Relaxed structures: amorphous Zn65Ga20Ge15 oxide

A learned potential made each cell by melting and quenching, and DFT then relaxed it at 0 K.

A cell of the glass, with its volume free (Ga8Ge7O54Zn28), relaxed in r2SCAN+rVV10:
97
Lattice="10.622 0 0 0 10.622 0 0 0 10.622" pbc="T T T"
Zn 5.192 1.494 0.029
Ge 5.025 5.596 0.072
O 5.566 10.157 0.171
O 8.43 6.893 0.376
O 2.45 0.043 0.462
Zn 4.174 8.897 0.477
O 7.112 1.786 0.605
O 2.473 7.76 0.626
Zn 7.687 3.716 0.704
O 5.113 7.167 0.822
Zn 1.24 9.203 1.097
O 1.381 2.81 1.205
O 3.516 5.069 1.211
Zn 9.837 5.926 1.221
O 6.064 4.582 1.348
O 4.304 2.081 1.612
O 8.375 9.568 1.594
Zn 6.732 0.043 1.653
Ga 2.614 1.457 1.678
O 9.285 4.093 1.737
Ga 3.376 6.851 2.073
Ge 10.582 3.034 2.266
Zn 4.441 3.79 2.414
O 9.935 1.415 2.594
O 3.844 8.798 2.569
O 9.714 7.117 2.778
Zn 6.441 5.745 2.872
Ga 8.392 8.451 3.021
O 0.941 9.126 3.094
O 1.855 6.455 3.243
O 6.966 7.46 3.439
O 6.285 10.136 3.414
O 2.411 0.93 3.476
O 4.606 6.446 3.496
Ga 5.373 8.411 3.557
O 0.568 3.768 3.749
Ge 0.52 7.481 3.709
Zn 0.534 0.337 3.76
Zn 8.662 0.854 4.042
Zn 2.866 9.614 3.958
O 3.684 3.802 4.186
Zn 2.033 4.878 4.403
O 6.529 4.653 4.544
O 8.945 9.5 4.477
O 7.278 1.888 4.787
Zn 3.321 2.051 4.924
Zn 4.691 5.259 5.095
Zn 6.105 0.237 5.184
O 10.229 1.063 5.317
O 4.807 8.794 5.308
Zn 10.512 2.958 5.376
O 0.119 7.131 5.37
Ge 7.367 3.48 5.529
O 2.067 9.677 5.719
O 9.02 4.086 5.798
O 4.543 1.004 6.114
O 1.717 2.463 6.159
O 8.004 7.399 6.192
Ge 8.575 9.079 6.21
Zn 9.312 5.967 6.31
Zn 6.116 7.744 6.281
O 2.09 5.225 6.385
Zn 0.992 0.549 6.545
O 7.041 9.833 6.623
O 4.96 6.28 6.749
Zn 1.006 8.251 6.682
Zn 3.777 9.732 6.665
O 6.555 3.332 7.088
O 10.024 9.37 7.14
O 4.057 3.539 7.153
Ge 2.314 3.71 7.286
Ga 5.168 2.021 7.591
Zn 3.271 6.486 7.69
Zn 5.482 4.798 7.917
O 9.243 5.808 8.247
O 1.926 7.657 8.181
O 1.432 0.37 8.37
O 4.194 9.617 8.508
O 6.593 1.135 8.592
O 1.41 3.662 8.773
Zn 6.171 9.753 8.852
Zn 10.527 10.084 8.949
O 4.035 1.796 9.135
Zn 10.205 4.374 9.125
O 7.546 8.382 9.078
Ga 3.002 0.26 9.259
O 3.871 5.312 9.317
Ga 7.894 6.539 9.259
O 6.455 5.377 9.5
Ge 7.972 1.549 9.639
O 8.73 3.128 9.615
O 8.908 0.103 9.74
Zn 1.178 7.146 9.833
O 10.559 8.708 10.343
Zn 2.192 4.379 10.519
O 0.545 5.472 10.546
Ga 8.669 8.785 10.579

A cell of the glass, with its volume free (Ga10Ge6O56Zn29), relaxed in r2SCAN+rVV10:
101
Lattice="10.6852 0 0 0 10.6852 0 0 0 10.6852" pbc="T T T"
Zn 2.929 0.437 0.115
Zn 4.858 3.453 0.443
Ga 10.449 0.906 0.545
O 3.217 2.271 0.492
O 0.264 2.702 0.479
O 1.945 4.728 0.548
Zn 4.094 6.991 0.541
O 6.788 10.124 0.506
O 8.814 7.976 0.554
O 8.066 3.539 0.741
Zn 7.378 1.646 0.766
O 3.883 9.672 0.868
O 1.22 0.006 1.248
Ga 10.01 6.763 1.24
Zn 1.876 8.781 1.489
Zn 8.341 9.5 1.562
O 8.968 0.726 1.661
Ga 5.349 10.315 1.654
Zn 0.715 4.023 2.126
O 5.962 1.26 2.276
Ge 8.104 4.412 2.276
O 9.764 5.168 2.275
O 0.45 7.739 2.296
O 4.739 3.806 2.418
O 3.866 6.863 2.486
O 7.095 5.795 2.557
Zn 1.811 0.64 3.1
O 5.504 9.101 3.07
Zn 9.374 1.775 3.254
O 0.59 2.224 3.263
Ge 4.946 2.315 3.271
Zn 3.681 5.137 3.433
O 2.591 9.285 3.369
O 8.015 3.145 3.455
Ge 3.995 8.243 3.55
O 8.239 9.055 3.466
O 1.765 4.781 3.612
O 3.545 1.337 3.718
Zn 8.076 6.827 3.733
Zn 10.229 8.701 3.705
Zn 0.674 6.068 4.529
Ga 6.69 9.095 4.514
O 0.459 10.215 4.575
Zn 1.248 3.223 4.747
O 9.713 7.069 4.688
O 5.559 2.488 4.937
O 8.911 1.307 5.089
O 4.269 5.193 5.324
O 4.272 8.067 5.252
Zn 7.478 2.668 5.438
O 7.026 7.467 5.388
Zn 2.09 9.148 5.397
Zn 4.488 0.902 5.548
O 1.657 7.308 5.709
Ge 10.14 0.309 5.803
O 6.041 10.259 5.76
O 0.052 4.483 5.92
Zn 6.092 5.791 5.919
O 7.567 4.507 6.057
O 2.245 2.911 6.345
Zn 8.749 7.819 6.282
O 2.98 10.613 6.314
Zn 4.179 3.601 6.363
Zn 3.408 6.56 6.645
O 9.212 9.708 6.609
Ga 9.133 4.841 6.859
Zn 4.561 9.369 6.975
O 0.295 1.135 7.096
Zn 7.396 10.371 7.196
Zn 0.624 7.024 7.301
O 7.49 1.645 7.549
O 4.386 2.007 7.461
Ga 1.07 3.972 7.49
O 9.422 6.545 7.529
Ga 2.344 1.27 7.553
O 5.162 5.717 7.662
O 3.515 8.094 7.891
O 1.809 5.585 8.029
Zn 9.358 1.87 8.241
O 9.826 3.75 8.276
Ga 5.839 1.558 8.511
O 0.566 8.499 8.536
O 5.639 10.332 8.46
O 7.917 8.807 8.606
Zn 9.772 9.612 8.732
O 1.785 2.778 8.8
O 2.39 0.041 9.022
Ga 2.315 8.866 8.998
O 7.514 5.548 9.311
Ge 5.813 5.928 9.263
Zn 8.737 7.115 9.389
O 9.595 0.575 9.642
Ga 6.434 9.154 9.664
Zn 1.488 6.092 9.894
Zn 9.045 4.374 10.001
O 5.596 7.57 10.008
O 5.981 2.179 10.195
O 10.237 5.942 10.269
O 4.704 5.221 10.438
Ge 1.862 3.144 10.509
O 2.363 7.733 10.544

A cell of the glass, with its volume free (Ga8Ge7O55Zn29), relaxed in r2SCAN+rVV10:
99
Lattice="10.6692 0 0 0 10.6692 0 0 0 10.6692" pbc="T T T"
O 8.419 0.829 0.122
Zn 4.286 3.518 0.066
Zn 7.336 4.221 0.143
Zn 7.96 6.875 0.142
O 5.855 10.058 0.177
O 1.685 5.251 0.366
O 5.909 2.691 0.55
Ga 0.085 6.174 0.613
Zn 8.22 9.733 0.979
O 10.576 2.552 1.081
Zn 1.625 3.41 1.129
O 3.299 0.563 1.174
O 3.891 7.548 1.207
Zn 5.359 6.357 1.299
O 4.555 4.603 1.813
Ga 4.84 10.437 1.756
O 7.921 3.668 1.882
O 7.167 6.515 1.91
O 6.313 0.674 2.388
Ga 9.386 2.68 2.445
Zn 2.034 10.603 2.427
Zn 6.274 2.663 2.518
O 10.307 6.3 2.451
Ga 2.952 7.943 2.739
O 1.355 8.842 2.676
O 8.379 8.96 2.721
Zn 8.537 5.335 2.839
O 2.083 3.767 2.978
Zn 10.235 8.256 3.081
O 4.031 9.468 3.131
Ge 3.52 4.798 3.209
O 9.159 1.029 3.319
Zn 7.065 7.653 3.515
O 2.741 6.328 3.611
Zn 7.554 10.582 3.661
O 1.244 1.128 3.754
O 9.673 3.827 3.859
Zn 0.605 5.053 3.968
O 3.945 2.115 4.146
O 6.713 2.734 4.426
Ge 10.414 0.605 4.525
O 8.035 6.222 4.519
Ga 2.209 2.501 4.646
O 4.544 4.513 4.633
O 5.546 7.53 4.733
Zn 4.89 9.406 4.842
O 10.258 9.569 4.822
O 6.805 9.831 5.224
Ge 5.154 2.803 5.265
Zn 8.513 3.094 5.344
O 0.034 6.408 5.433
O 1.466 3.972 5.485
Zn 4.663 6.077 5.741
O 10.131 1.71 5.856
Ge 8.999 6.107 5.946
O 3.437 9.581 6.147
O 4.967 1.158 6.296
Zn 6.68 7.989 6.343
O 2.185 1.613 6.506
Zn 10.346 8.756 6.55
O 8.909 4.543 6.702
O 3.065 6.372 6.738
Zn 6.617 0.217 6.846
O 5.504 3.629 6.847
Ga 1.279 6.107 6.824
Ge 3.448 0.497 6.937
O 7.737 1.873 6.868
O 8.615 7.563 6.89
Zn 0.747 2.993 7.034
O 5.886 6.387 7.295
Zn 2.912 8.209 7.403
Zn 9.396 1.054 7.571
O 0.991 7.879 7.64
Ge 6.627 2.811 7.921
O 6.391 9.263 7.909
O 0.736 4.798 8.039
O 9.673 9.928 8.007
Zn 8.129 8.845 8.533
O 3.447 10.625 8.624
O 10.207 2.433 8.707
Zn 9.47 4.391 8.684
O 6.023 1.4 8.794
Ge 5.07 6.213 8.804
O 7.545 3.814 8.981
O 4.009 7.683 9.083
Zn 2.146 4.455 9.243
Zn 4.967 9.45 9.229
O 4.059 4.854 9.261
Zn 0.115 9.064 9.498
Zn 2.486 0.822 10.093
O 2.578 2.772 10.206
O 6.234 6.102 10.158
O 0.689 0.105 10.3
Ga 10.145 1.46 10.309
O 8.753 8.497 10.281
O 9.272 5.424 10.403
Ga 6.593 1.121 10.529
Zn 2.634 7.132 10.499
O 0.837 7.702 10.58

A cell of the glass, with its volume free (Ga10Ge6O56Zn29), relaxed in r2SCAN+rVV10:
101
Lattice="10.7242 0 0 0 10.7242 0 0 0 10.7242" pbc="T T T"
O 8.998 6.931 0.036
Zn 5.99 3.444 0.052
O 7.152 1.748 0.173
Ga 3.241 4.714 0.369
O 10.393 4.459 0.55
Zn 3.514 1.642 0.555
O 7.327 4.703 0.625
O 2.309 0.097 0.846
Zn 0.022 6.278 0.831
Zn 5.129 7.156 0.846
O 4.302 3.297 0.95
O 6.031 8.965 0.98
Zn 4.131 9.843 1.118
Ga 0.023 2.854 1.28
O 3.318 8.045 1.301
Zn 7.967 6.465 1.61
Zn 6.363 1.617 1.957
O 2.473 5.34 1.966
O 4.701 0.698 2.224
O 9.271 2.256 2.243
Zn 7.94 3.787 2.243
O 0.607 7.655 2.158
O 1.441 2.386 2.3
O 7.512 0.002 2.449
O 6.249 6.833 2.448
O 10.377 10.32 2.373
Zn 1.486 0.426 2.576
Ga 2.38 7.085 2.602
Ga 6.876 8.927 2.658
O 8.613 8.193 2.789
Ge 9.067 0.655 2.929
O 8.952 5.296 2.94
O 6.667 2.905 3.338
Zn 2.366 3.8 3.27
Ge 10.267 8.521 3.317
Ge 4.184 1.034 3.855
O 2.776 10.723 3.957
O 3.761 2.692 4.114
Ga 5.902 6.751 4.268
O 2.692 7.503 4.313
O 5.983 8.65 4.296
Ge 8.994 5.833 4.576
O 8.925 0.92 4.676
O 10.166 7.123 4.706
O 0.216 9.459 4.676
Zn 7.235 1.89 4.827
O 1.646 4.717 4.843
O 4.756 5.472 4.776
O 5.589 0.618 4.872
Zn 2.535 9.207 5.185
O 7.479 6.407 5.306
Zn 4.804 3.673 5.399
Zn 2.999 5.976 5.46
Zn 10.584 0.529 5.71
O 9.37 4.498 5.704
Ga 5.628 9.736 5.855
Ga 0.449 4.045 6.023
O 0.628 2.249 6.345
O 6.537 3.054 6.301
Zn 10.384 8.378 6.268
O 4.14 8.87 6.377
O 1.758 10.551 6.456
O 7.189 9.227 6.844
O 3.58 2.839 6.927
Ga 2.246 1.574 7.016
Zn 7.704 7.305 7.131
Zn 7.998 4.268 7.162
O 1.414 7.91 7.201
O 9.803 10.182 7.201
O 5.252 0.505 7.443
O 3.746 5.785 7.401
Ge 6.005 2.05 7.711
O 0.852 4.856 7.678
Zn 3.542 7.629 7.704
Ge 8.184 10.352 7.824
O 9.571 7.361 7.86
O 7.729 1.354 7.979
Zn 2.834 4.209 8.106
Ga 1.543 9.663 8.111
O 7.108 5.8 8.153
Ga 0.552 6.606 8.25
Zn 5.302 5.369 8.584
O 2.198 0.806 8.732
O 5.654 3.33 8.839
O 9.048 3.844 8.757
Zn 4.029 10.623 8.783
O 3.121 8.929 9.029
Zn 0.269 3.84 9.438
O 8.08 9.775 9.476
Zn 9.501 8.445 9.722
O 0.479 9.405 9.67
Zn 8.602 2.235 9.775
Zn 8.317 5.358 9.783
O 2.229 3.775 9.859
O 1.163 6.658 9.974
Zn 0.931 0.506 10.283
O 10.471 1.956 10.344
O 4.51 5.865 10.31
O 4.819 0.367 10.4
Zn 2.023 8.313 10.562
Zn 6.67 10.531 10.604

A cell of the glass, with its volume free (Ga8Ge7O54Zn28), relaxed in r2SCAN+rVV10:
97
Lattice="10.5346 0 0 0 10.5346 0 0 0 10.5346" pbc="T T T"
Zn 2.313 8.801 0.026
Ge 1.718 5.874 0.121
O 0.411 9.125 0.056
O 7.169 8.845 0.235
Ge 6.99 3.297 0.426
Zn 7.294 6.917 0.608
O 2.414 4.393 0.775
O 5.284 3.453 0.878
O 5.518 6.346 0.881
Zn 9.953 7.677 0.89
O 5.098 0.438 1.087
Ga 0.477 0.227 1.261
Ga 6.568 9.906 1.547
O 0.946 6.565 1.587
O 2.228 0.837 1.698
Zn 9.9 3.403 1.762
O 7.993 3.792 1.827
O 2.928 8.784 1.908
Zn 4.392 7.495 1.975
Zn 5.082 4.814 2.196
O 8.552 7.601 2.326
Ga 3.738 10.427 2.262
O 10.313 1.593 2.369
O 10.487 9.302 2.562
O 5.418 8.987 2.742
Zn 2.214 4.961 2.767
O 7.827 10.481 2.77
Zn 1.698 2.275 2.966
Zn 1.484 8.125 3.006
O 3.429 3.311 3.232
O 0.593 4.088 3.228
O 3.692 6.07 3.18
Ge 8.917 9.208 3.451
O 6.354 5.519 3.565
Ga 7.841 6.591 3.71
Zn 7.621 3.869 3.81
O 6.097 2.554 3.852
O 4.055 0.604 3.976
Ge 4.433 2.345 4.27
Zn 7.351 1.138 4.361
Zn 10.122 1.391 4.411
O 7.812 8.232 4.609
Zn 5.834 9.122 4.581
O 8.808 5.368 4.691
Zn 4.767 5.957 4.757
O 1.999 8.743 4.777
O 1.451 1.611 4.895
O 8.632 2.537 4.911
Zn 0.232 5.112 4.881
O 9.464 10.149 4.899
Zn 2.528 0.03 5.21
O 0.03 7.09 5.702
O 5.052 7.731 5.661
O 6.589 10.488 5.679
O 4.083 2.633 5.994
O 1.708 4.768 6.133
Zn 2.031 2.897 6.202
Ge 1.24 8.201 6.287
Zn 8.273 9.585 6.338
O 5.701 5.299 6.462
Zn 8.952 6.408 6.503
Zn 8.304 3.27 6.694
Zn 5.303 0.881 6.826
O 3.573 10.473 6.834
Ge 5.963 6.964 6.962
O 2.518 7.342 7.222
O 7.595 7.592 7.247
O 0.853 9.561 7.309
O 6.618 2.389 7.386
Zn 5.11 3.65 7.538
O 9.112 4.825 7.517
Ga 2.217 5.549 7.727
Zn 3.741 8.79 7.836
O 9.188 2.094 8.055
O 1.455 2.493 8.089
O 8.508 10.06 8.213
Zn 2.521 0.871 8.257
O 3.791 4.819 8.547
O 5.269 7.613 8.463
O 5.997 0.006 8.585
Ga 7.571 1.215 8.615
Zn 7.056 8.85 8.887
Zn 10.305 9.843 8.886
O 4.083 2.058 9.03
Ge 0.006 2.431 9.103
O 0.931 5.677 9.093
Ga 9.004 5.03 9.333
O 3.298 9.957 9.435
O 7.223 4.466 9.665
Zn 4.692 6.161 9.693
Ga 4.767 0.556 9.831
O 0.287 0.967 10.01
Zn 3.663 3.447 10.223
O 8.909 6.641 10.172
O 10.058 3.699 10.259
O 3.012 7.015 10.298
O 7.352 1.659 10.421

A cell of the glass, with its volume free (Ga8Ge7O54Zn28), relaxed in r2SCAN+rVV10:
97
Lattice="10.5273 0 0 0 10.5273 0 0 0 10.5273" pbc="T T T"
Zn 9.827 7.922 0.062
O 0.003 0.604 0.32
Zn 6.396 10.501 0.275
Zn 6.877 6.81 0.366
O 5.527 5.206 0.568
O 8.769 6.232 0.648
O 1.281 8.041 0.563
Ge 5.93 3.472 0.746
O 2.541 5.307 0.826
O 10.373 3.99 1.113
Ga 3.549 1.019 1.182
Zn 8.669 1.616 1.208
O 7.548 3.328 1.359
O 4.471 2.693 1.456
O 9.55 9.033 1.65
Zn 8.726 4.748 2.006
Zn 4.366 5.862 2.005
O 7.135 0.503 2.052
Ga 1.155 4.79 2.085
Ga 0.4 10.467 2.107
O 3.874 7.731 2.154
O 6.504 7.665 2.186
O 2.238 0.406 2.277
Zn 7.797 9.161 2.278
Zn 2.052 7.924 2.538
O 9.895 1.359 2.716
O 0.888 6.368 2.903
Zn 9.953 7.579 2.913
O 4.759 10.282 2.868
Ge 5.224 8.513 3.123
O 1.981 3.707 3.29
Zn 4.085 3.245 3.405
O 0.82 9.092 3.501
O 4.911 5.024 3.629
O 5.837 2.39 3.696
Ge 6.366 0.684 3.758
O 8.694 4.04 3.843
O 6.887 9.391 4.027
Zn 3.154 0.239 4.067
Ga 9.272 2.263 4.146
Zn 6.577 3.95 4.517
O 9.266 7.289 4.623
O 7.862 1.27 4.768
O 3.141 2.08 4.801
O 4.722 7.979 4.754
Ge 1.73 3.12 4.944
Zn 9.017 5.496 5.132
Zn 5.279 6.165 5.227
O 5.234 0.395 5.296
O 0.115 2.534 5.399
Zn 8.124 8.533 5.374
Ga 0.674 9.016 5.37
O 2.169 10.122 5.594
O 7.066 5.465 5.679
O 9.664 9.743 6.05
O 5.133 3.638 6.169
O 1.975 4.252 6.247
Zn 5.301 9.189 6.201
Ga 5.061 1.853 6.364
Zn 7.946 0.42 6.486
O 1.19 7.721 6.614
Ga 3.652 4.386 6.943
O 4.254 6.149 6.918
O 7.093 9.107 6.891
O 9.583 5.133 6.971
Zn 2.975 7.504 7.126
Ga 2.696 0.029 7.274
Zn 10.07 3.203 7.296
O 6.543 1.481 7.495
O 3.596 1.59 7.499
Zn 7.582 5.14 7.542
O 3.921 9.186 7.64
Zn 10.467 6.715 7.657
O 9.123 1.413 7.788
Zn 9.929 9.991 7.995
O 1.239 0.131 8.436
Zn 7.429 8.157 8.514
O 9.441 8.21 8.719
Ge 7.626 2.08 8.78
O 8.311 3.742 8.81
O 3.724 4.171 8.792
O 6.743 6.32 8.804
O 0.562 2.972 8.973
Zn 4.92 5.742 9.021
Zn 4.238 2.089 9.212
O 0.867 5.834 9.284
O 3.502 7.181 9.435
Zn 4.493 8.918 9.535
Ge 0.977 1.396 9.674
O 5.985 2.742 9.669
Zn 2.054 4.014 9.715
Zn 9.617 4.69 9.978
O 7.904 0.916 10.063
O 6.366 8.662 10.091
O 4.494 0.203 10.349
Ge 2.051 6.713 10.299
O 2.508 1.996 10.361
